Relaxed structures from a DFT study of the reaction H2* → 2 H* on Mo(110) precovered with 6.2 Br per nm²

They can include metastable forms and reference structures, such as a clean host or a free molecule. Learned potentials proposed many of the starting structures, and made any amorphous part.

A slab (Br7Mo64), relaxed in rev-vdW-DF2 with the first 32 atoms held:
71
Lattice="10.9074 0 0 -3.6358 10.2836 0 0 0 22.5" pbc="T T F"
Mo 0 0 6
Mo 2.727 0 6
Mo 5.454 0 6
Mo 8.181 0 6
Mo -0.909 2.571 6
Mo 1.818 2.571 6
Mo 4.545 2.571 6
Mo 7.272 2.571 6
Mo -1.818 5.142 6
Mo 0.909 5.142 6
Mo 3.636 5.142 6
Mo 6.363 5.142 6
Mo -2.727 7.713 6
Mo 0 7.713 6
Mo 2.727 7.713 6
Mo 5.454 7.713 6
Mo 0.909 1.285 8.226
Mo 3.636 1.285 8.226
Mo 6.363 1.285 8.226
Mo 9.089 1.285 8.226
Mo 0 3.856 8.226
Mo 2.727 3.856 8.226
Mo 5.454 3.856 8.226
Mo 8.181 3.856 8.226
Mo -0.909 6.427 8.226
Mo 1.818 6.427 8.226
Mo 4.545 6.427 8.226
Mo 7.272 6.427 8.226
Mo -1.818 8.998 8.226
Mo 0.909 8.998 8.226
Mo 3.636 8.998 8.226
Mo 6.363 8.998 8.226
Mo 8.166 0.01 10.408
Mo 5.45 0.015 10.471
Mo -0.905 2.56 10.45
Mo 1.82 2.57 10.482
Mo 4.531 2.581 10.471
Mo 7.256 2.57 10.47
Mo 3.637 5.14 10.482
Mo 6.379 5.132 10.451
Mo 9.088 5.14 10.475
Mo 0.893 5.152 10.451
Mo 0.001 7.715 10.474
Mo 2.738 7.713 10.45
Mo 5.463 7.706 10.48
Mo 8.168 7.721 10.454
Mo -3.626 10.277 10.48
Mo -0.894 10.272 10.451
Mo -0.95 6.456 12.546
Mo 6.271 9.062 12.541
Mo 6.435 1.234 12.56
Mo 0.974 1.256 12.571
Mo 8.204 3.821 12.562
Mo 2.667 3.899 12.571
Mo 4.594 6.375 12.572
Mo 0.949 8.989 12.562
Mo 3.629 1.289 12.742
Mo 9.081 1.324 12.659
Mo -0.005 3.846 12.738
Mo 5.448 3.861 12.742
Mo 1.826 6.436 12.738
Mo 7.265 6.421 12.738
Mo -1.815 9.005 12.738
Mo 3.597 8.993 12.659
Br -0.299 1.962 14.773
Br 3.78 3.112 14.783
Br 7.144 4.595 14.803
Br 0.169 5.665 14.768
Br 3.505 7.341 14.773
Br 7.396 8.267 14.752
Br -0.135 9.729 14.803
